Relaxed structures: P63/mmc Zr2InN(0001) on P63/mmc Mg(0001)

12 cells of Zr2InN(0001) on 13 of Mg(0001), with [01-10] along [7-5-20]; the film is strained by −0.5% and −0.5% in the plane and +0.3% along its normal. The learned potential PET-MAD placed the film on the substrate, for up to three pairs of terminations. DFT then relaxed up to 6 Å on each side of the interface, with the rest of the substrate held and the rest of the film rigid, and the same atoms of each slab alone.

The interface (24 In, 65 Mg, 24 N and 48 Zr atoms), relaxed in r2SCAN+rVV10:
161
Lattice="-3.1418 10.8834 0 -7.8544 -8.1625 0 0 0 40.32" pbc="T T F"
Mg -7.854 -4.534 7.426
Mg -4.713 -4.534 7.426
Mg -9.425 -1.814 7.426
Mg -6.283 -1.814 7.426
Mg -3.142 -1.814 7.426
Mg -7.854 0.907 7.426
Mg -4.713 0.907 7.426
Mg -1.571 0.907 7.426
Mg -9.425 3.628 7.426
Mg -6.283 3.628 7.426
Mg -3.142 3.628 7.426
Mg -4.713 6.349 7.426
Mg -3.142 9.07 7.426
Mg -7.853 -6.35 10.043
Mg -6.282 -3.629 10.043
Mg -7.853 -0.908 10.043
Mg -4.711 -0.908 10.043
Mg -1.57 -0.908 10.043
Mg -9.424 1.813 10.043
Mg -6.282 1.813 10.043
Mg -3.14 1.813 10.043
Mg -7.853 4.534 10.043
Mg -4.711 4.534 10.043
Mg -1.57 4.534 10.043
Mg -6.282 7.254 10.043
Mg -3.14 7.254 10.043
Mg -7.854 -4.535 12.64
Mg -4.713 -4.535 12.64
Mg -9.425 -1.814 12.64
Mg -6.284 -1.814 12.64
Mg -3.142 -1.814 12.64
Mg -7.854 0.907 12.64
Mg -4.713 0.907 12.64
Mg -1.571 0.907 12.64
Mg -9.425 3.628 12.64
Mg -6.284 3.628 12.64
Mg -3.142 3.628 12.64
Mg -4.713 6.349 12.64
Mg -3.142 9.069 12.64
Mg -6.289 7.243 15.134
Mg -7.831 -6.286 15.223
Mg -6.35 -3.531 15.172
Mg -7.908 -0.882 15.248
Mg -4.636 -0.923 15.212
Mg -1.456 -0.899 15.175
Mg -9.38 1.847 15.245
Mg -6.275 1.753 15.248
Mg -3.094 1.763 15.223
Mg -4.768 4.422 15.184
Mg -1.638 4.525 15.225
Mg -7.881 4.596 15.206
Mg -3.202 7.198 15.221
Mg -4.886 -4.209 17.688
Mg -2.763 -1.885 17.69
Mg -4.934 6.02 17.717
Mg -7.907 -4.418 17.843
Mg -6.099 -1.519 17.832
Mg -1.454 0.878 17.843
Mg -3.205 3.526 17.849
Mg -6.616 3.617 17.834
Mg -2.982 8.776 17.84
Mg -9.419 -1.947 17.857
Mg -7.854 0.905 17.901
Mg -4.57 0.975 17.852
Mg -9.558 3.693 17.851
Zr -7.591 -5.903 20.482
Zr -6.82 -2.743 20.459
Zr -3.728 -1.773 20.462
Zr -9.142 -0.404 20.477
Zr -6.037 0.473 20.474
Zr -2.89 1.415 20.485
Zr -8.345 2.722 20.477
Zr -5.173 3.663 20.459
Zr -2.052 4.57 20.483
Zr -7.549 5.854 20.465
Zr -4.39 6.895 20.467
Zr -3.677 10.045 20.459
N -8.105 -4.074 21.747
N -4.973 -3.18 21.684
N -7.323 -0.898 21.714
N -4.192 0.036 21.717
N -1.054 0.942 21.746
N -9.686 1.399 21.715
N -6.516 2.3 21.713
N -3.38 3.214 21.747
N -8.888 4.544 21.713
N -5.713 5.481 21.689
N -2.595 6.385 21.721
N -4.989 8.67 21.69
Zr -6.264 -4.514 22.965
Zr -8.633 -2.234 22.975
Zr -5.495 -1.349 22.965
Zr -2.36 -0.433 22.964
Zr -7.846 0.934 22.978
Zr -4.71 1.839 22.973
Zr -1.564 2.75 22.981
Zr -10.199 3.201 22.974
Zr -7.047 4.114 22.966
Zr -3.921 5.031 22.967
Zr -6.278 7.285 22.951
Zr -3.146 8.206 22.968
In -7.588 -5.867 25.448
In -6.802 -2.693 25.448
In -3.66 -1.786 25.448
In -9.158 -0.426 25.448
In -6.017 0.481 25.448
In -2.875 1.388 25.448
In -8.373 2.749 25.448
In -5.231 3.655 25.448
In -2.089 4.562 25.448
In -7.588 5.923 25.448
In -4.446 6.83 25.448
In -3.66 10.004 25.448
Zr -6.28 -4.507 27.922
Zr -8.636 -2.239 27.922
Zr -5.494 -1.332 27.922
Zr -2.352 -0.425 27.922
Zr -7.85 0.935 27.922
Zr -4.709 1.842 27.922
Zr -1.567 2.749 27.922
Zr -10.207 3.203 27.922
Zr -7.065 4.109 27.922
Zr -3.923 5.016 27.922
Zr -6.279 7.284 27.922
Zr -3.138 8.191 27.922
N -8.111 -4.054 29.199
N -4.969 -3.147 29.199
N -7.326 -0.88 29.199
N -4.184 0.027 29.199
N -1.042 0.934 29.199
N -9.682 1.387 29.199
N -6.54 2.294 29.199
N -3.398 3.201 29.199
N -8.896 4.562 29.199
N -5.755 5.469 29.199
N -2.613 6.376 29.199
N -4.969 8.643 29.199
Zr -7.59 -5.869 30.428
Zr -6.804 -2.695 30.428
Zr -3.663 -1.788 30.428
Zr -9.161 -0.427 30.428
Zr -6.019 0.48 30.428
Zr -2.877 1.387 30.428
Zr -8.375 2.747 30.428
Zr -5.233 3.654 30.428
Zr -2.092 4.561 30.428
Zr -7.59 5.921 30.428
Zr -4.448 6.828 30.428
Zr -3.663 10.003 30.428
In -6.278 -4.524 32.929
In -8.634 -2.257 32.929
In -5.492 -1.35 32.929
In -2.35 -0.443 32.929
In -7.848 0.918 32.929
In -4.707 1.825 32.929
In -1.565 2.732 32.929
In -10.205 3.185 32.929
In -7.063 4.092 32.929
In -3.921 4.999 32.929
In -6.277 7.266 32.929
In -3.136 8.173 32.929

The strained slab of P63/mmc Zr2InN(0001) alone (24 In, 24 N and 48 Zr atoms), relaxed in r2SCAN+rVV10:
96
Lattice="-3.1418 10.8834 0 -7.8544 -8.1625 0 0 0 25.6" pbc="T T F"
Zr -7.579 -5.862 6.59
Zr -6.794 -2.688 6.59
Zr -3.652 -1.781 6.59
Zr -9.15 -0.421 6.59
Zr -6.008 0.486 6.59
Zr -2.867 1.393 6.59
Zr -8.365 2.753 6.59
Zr -5.223 3.66 6.59
Zr -2.081 4.567 6.59
Zr -7.579 5.928 6.59
Zr -4.438 6.835 6.59
Zr -3.652 10.009 6.59
N -8.101 -4.049 7.837
N -4.959 -3.142 7.837
N -7.315 -0.874 7.837
N -4.174 0.033 7.837
N -1.032 0.94 7.837
N -9.672 1.393 7.837
N -6.53 2.3 7.837
N -3.388 3.207 7.837
N -8.886 4.567 7.837
N -5.745 5.474 7.837
N -2.603 6.381 7.837
N -4.959 8.649 7.837
Zr -6.269 -4.502 9.065
Zr -8.626 -2.234 9.065
Zr -5.484 -1.327 9.065
Zr -2.342 -0.42 9.065
Zr -7.84 0.94 9.065
Zr -4.699 1.847 9.065
Zr -1.557 2.754 9.065
Zr -10.197 3.207 9.065
Zr -7.055 4.114 9.065
Zr -3.913 5.021 9.065
Zr -6.269 7.289 9.065
Zr -3.128 8.196 9.065
In -7.582 -5.86 11.545
In -6.796 -2.686 11.545
In -3.654 -1.779 11.545
In -9.152 -0.419 11.545
In -6.011 0.488 11.545
In -2.869 1.395 11.545
In -8.367 2.756 11.545
In -5.225 3.663 11.545
In -2.083 4.57 11.545
In -7.582 5.93 11.545
In -4.44 6.837 11.545
In -3.654 10.011 11.545
Zr -6.274 -4.499 14.019
Zr -8.63 -2.232 14.019
Zr -5.488 -1.325 14.019
Zr -2.346 -0.418 14.019
Zr -7.844 0.942 14.019
Zr -4.703 1.849 14.019
Zr -1.561 2.756 14.019
Zr -10.201 3.21 14.019
Zr -7.059 4.117 14.019
Zr -3.917 5.024 14.019
Zr -6.274 7.291 14.019
Zr -3.132 8.198 14.019
N -8.105 -4.047 15.296
N -4.963 -3.14 15.296
N -7.32 -0.873 15.296
N -4.178 0.034 15.296
N -1.036 0.941 15.296
N -9.676 1.394 15.296
N -6.534 2.302 15.296
N -3.393 3.208 15.296
N -8.89 4.569 15.296
N -5.749 5.476 15.296
N -2.607 6.383 15.296
N -4.963 8.65 15.296
Zr -7.584 -5.862 16.525
Zr -6.798 -2.687 16.525
Zr -3.657 -1.78 16.525
Zr -9.155 -0.42 16.525
Zr -6.013 0.487 16.525
Zr -2.871 1.394 16.525
Zr -8.369 2.754 16.525
Zr -5.228 3.661 16.525
Zr -2.086 4.568 16.525
Zr -7.584 5.929 16.525
Zr -4.442 6.835 16.525
Zr -3.657 10.01 16.525
In -6.272 -4.517 19.026
In -8.628 -2.25 19.026
In -5.486 -1.343 19.026
In -2.344 -0.436 19.026
In -7.843 0.925 19.026
In -4.701 1.832 19.026
In -1.559 2.739 19.026
In -10.199 3.192 19.026
In -7.057 4.099 19.026
In -3.915 5.006 19.026
In -6.272 7.273 19.026
In -3.13 8.18 19.026

The interface (24 In, 65 Mg, 24 N and 48 Zr atoms), relaxed in r2SCAN+rVV10:
161
Lattice="-3.1418 10.8834 0 -7.8544 -8.1625 0 0 0 38.4" pbc="T T F"
Mg -7.854 -4.534 6.56
Mg -4.713 -4.534 6.56
Mg -9.425 -1.814 6.56
Mg -6.283 -1.814 6.56
Mg -3.142 -1.814 6.56
Mg -7.854 0.907 6.56
Mg -4.713 0.907 6.56
Mg -1.571 0.907 6.56
Mg -9.425 3.628 6.56
Mg -6.283 3.628 6.56
Mg -3.142 3.628 6.56
Mg -4.713 6.349 6.56
Mg -3.142 9.07 6.56
Mg -7.853 -6.35 9.176
Mg -6.282 -3.629 9.176
Mg -7.853 -0.908 9.176
Mg -4.711 -0.908 9.176
Mg -1.57 -0.908 9.176
Mg -9.424 1.813 9.176
Mg -6.282 1.813 9.176
Mg -3.14 1.813 9.176
Mg -7.853 4.534 9.176
Mg -4.711 4.534 9.176
Mg -1.57 4.534 9.176
Mg -6.282 7.254 9.176
Mg -3.14 7.254 9.176
Mg -7.854 -4.535 11.773
Mg -4.713 -4.535 11.773
Mg -9.425 -1.814 11.773
Mg -6.284 -1.814 11.773
Mg -3.142 -1.814 11.773
Mg -7.854 0.907 11.773
Mg -4.713 0.907 11.773
Mg -1.571 0.907 11.773
Mg -9.425 3.628 11.773
Mg -6.284 3.628 11.773
Mg -3.142 3.628 11.773
Mg -4.713 6.349 11.773
Mg -3.142 9.069 11.773
Mg -7.84 -6.345 14.341
Mg -7.888 -0.91 14.342
Mg -4.742 -0.898 14.33
Mg -1.562 -0.896 14.271
Mg -9.402 1.836 14.313
Mg -4.716 4.52 14.323
Mg -1.581 4.515 14.341
Mg -3.154 7.24 14.266
Mg -6.314 7.264 14.283
Mg -6.309 -3.627 14.351
Mg -6.279 1.822 14.363
Mg -3.128 1.803 14.35
Mg -7.85 4.552 14.351
Mg -4.816 6.377 16.725
Mg -3.08 8.986 16.7
Mg -3.072 -1.721 16.753
Mg -4.722 -4.383 16.916
Mg -9.581 -1.924 16.875
Mg -6.31 -1.755 16.938
Mg -7.839 0.837 16.919
Mg -1.426 0.842 16.894
Mg -4.664 0.929 16.939
Mg -9.329 3.581 16.925
Mg -3.232 3.583 16.918
Mg -6.323 3.663 16.92
Mg -7.871 -4.561 16.983
In -7.439 -6.441 19.447
In -4.941 3.04 19.445
In -1.793 4.047 19.449
In -6.508 -3.335 19.454
In -3.433 -2.475 19.46
In -8.878 -0.896 19.453
In -5.828 -0.115 19.452
In -2.745 0.751 19.451
In -8.155 2.236 19.456
In -7.269 5.262 19.455
In -4.107 6.238 19.464
In -3.487 9.463 19.46
Zr -7.874 -4.638 21.925
Zr -4.728 -3.752 21.932
Zr -7.08 -1.474 21.927
Zr -3.95 -0.571 21.935
Zr -0.819 0.351 21.927
Zr -9.449 0.809 21.935
Zr -6.303 1.708 21.934
Zr -3.155 2.623 21.925
Zr -8.675 3.977 21.926
Zr -5.511 4.876 21.937
Zr -2.362 5.799 21.933
Zr -4.731 8.051 21.931
N -6.041 -5.097 23.204
N -8.389 -2.829 23.203
N -5.252 -1.932 23.198
N -2.112 -1.018 23.197
N -7.608 0.343 23.192
N -4.464 1.254 23.189
N -1.325 2.165 23.201
N -9.971 2.617 23.198
N -6.827 3.522 23.191
N -3.673 4.432 23.196
N -6.035 6.689 23.199
N -2.894 7.604 23.199
Zr -7.352 -6.455 24.456
Zr -6.567 -3.281 24.456
Zr -3.425 -2.374 24.456
Zr -8.923 -1.014 24.456
Zr -5.782 -0.107 24.456
Zr -2.64 0.8 24.456
Zr -8.138 2.161 24.456
Zr -4.996 3.068 24.456
Zr -1.854 3.975 24.456
Zr -7.352 5.335 24.456
Zr -4.211 6.242 24.456
Zr -3.425 9.416 24.456
In -7.876 -4.639 26.93
In -4.734 -3.732 26.93
In -7.09 -1.465 26.93
In -3.949 -0.558 26.93
In -0.807 0.349 26.93
In -9.447 0.802 26.93
In -6.305 1.709 26.93
In -3.163 2.616 26.93
In -8.661 3.977 26.93
In -5.519 4.884 26.93
In -2.378 5.791 26.93
In -4.734 8.058 26.93
Zr -7.351 -6.456 29.401
Zr -6.565 -3.282 29.401
Zr -3.424 -2.375 29.401
Zr -8.922 -1.015 29.401
Zr -5.78 -0.108 29.401
Zr -2.638 0.799 29.401
Zr -8.136 2.16 29.401
Zr -4.994 3.067 29.401
Zr -1.853 3.974 29.401
Zr -7.351 5.334 29.401
Zr -4.209 6.241 29.401
Zr -3.424 9.415 29.401
N -6.042 -5.097 30.599
N -8.398 -2.83 30.599
N -5.256 -1.923 30.599
N -2.115 -1.016 30.599
N -7.613 0.345 30.599
N -4.471 1.252 30.599
N -1.329 2.159 30.599
N -9.969 2.612 30.599
N -6.827 3.519 30.599
N -3.686 4.426 30.599
N -6.042 6.693 30.599
N -2.9 7.6 30.599
Zr -7.875 -4.645 31.901
Zr -4.733 -3.738 31.901
Zr -7.09 -1.47 31.901
Zr -3.948 -0.563 31.901
Zr -0.806 0.344 31.901
Zr -9.446 0.797 31.901
Zr -6.304 1.704 31.901
Zr -3.162 2.611 31.901
Zr -8.66 3.971 31.901
Zr -5.519 4.878 31.901
Zr -2.377 5.785 31.901
Zr -4.733 8.053 31.901

The strained slab of P63/mmc Zr2InN(0001) alone (24 In, 24 N and 48 Zr atoms), relaxed in r2SCAN+rVV10:
96
Lattice="-3.1418 10.8834 0 -7.8544 -8.1625 0 0 0 25.6" pbc="T T F"
In -7.336 -6.461 6.553
In -6.551 -3.287 6.553
In -3.409 -2.38 6.553
In -8.907 -1.019 6.553
In -5.765 -0.113 6.553
In -2.623 0.795 6.553
In -8.122 2.155 6.553
In -4.98 3.062 6.553
In -1.838 3.969 6.553
In -7.336 5.329 6.553
In -4.194 6.236 6.553
In -3.409 9.411 6.553
Zr -7.862 -4.642 9.051
Zr -4.72 -3.735 9.051
Zr -7.077 -1.468 9.051
Zr -3.935 -0.561 9.051
Zr -0.793 0.346 9.051
Zr -9.433 0.799 9.051
Zr -6.291 1.706 9.051
Zr -3.15 2.613 9.051
Zr -8.648 3.974 9.051
Zr -5.506 4.881 9.051
Zr -2.364 5.788 9.051
Zr -4.72 8.055 9.051
N -6.031 -5.095 10.332
N -8.388 -2.828 10.332
N -5.246 -1.921 10.332
N -2.104 -1.014 10.332
N -7.602 0.346 10.332
N -4.46 1.253 10.332
N -1.319 2.16 10.332
N -9.959 2.614 10.332
N -6.817 3.521 10.332
N -3.675 4.428 10.332
N -6.031 6.695 10.332
N -2.89 7.602 10.332
Zr -7.347 -6.454 11.581
Zr -6.562 -3.28 11.581
Zr -3.42 -2.373 11.581
Zr -8.918 -1.012 11.581
Zr -5.776 -0.105 11.581
Zr -2.634 0.802 11.581
Zr -8.133 2.162 11.581
Zr -4.991 3.069 11.581
Zr -1.849 3.976 11.581
Zr -7.347 5.336 11.581
Zr -4.205 6.243 11.581
Zr -3.42 9.418 11.581
In -7.87 -4.638 14.055
In -4.729 -3.731 14.055
In -7.085 -1.464 14.055
In -3.943 -0.557 14.055
In -0.801 0.35 14.055
In -9.441 0.804 14.055
In -6.3 1.711 14.055
In -3.158 2.618 14.055
In -8.656 3.978 14.055
In -5.514 4.885 14.055
In -2.372 5.792 14.055
In -4.729 8.059 14.055
Zr -7.345 -6.455 16.527
Zr -6.56 -3.281 16.527
Zr -3.418 -2.374 16.527
Zr -8.916 -1.013 16.527
Zr -5.774 -0.106 16.527
Zr -2.633 0.801 16.527
Zr -8.131 2.161 16.527
Zr -4.989 3.068 16.527
Zr -1.847 3.975 16.527
Zr -7.345 5.335 16.527
Zr -4.204 6.242 16.527
Zr -3.418 9.417 16.527
N -6.037 -5.096 17.724
N -8.393 -2.828 17.724
N -5.251 -1.921 17.724
N -2.109 -1.014 17.724
N -7.608 0.346 17.724
N -4.466 1.253 17.724
N -1.324 2.16 17.724
N -9.964 2.613 17.724
N -6.822 3.52 17.724
N -3.68 4.427 17.724
N -6.037 6.695 17.724
N -2.895 7.602 17.724
Zr -7.87 -4.643 19.026
Zr -4.728 -3.736 19.026
Zr -7.084 -1.469 19.026
Zr -3.942 -0.562 19.026
Zr -0.801 0.345 19.026
Zr -9.44 0.798 19.026
Zr -6.299 1.705 19.026
Zr -3.157 2.612 19.026
Zr -8.655 3.973 19.026
Zr -5.513 4.88 19.026
Zr -2.372 5.787 19.026
Zr -4.728 8.054 19.026
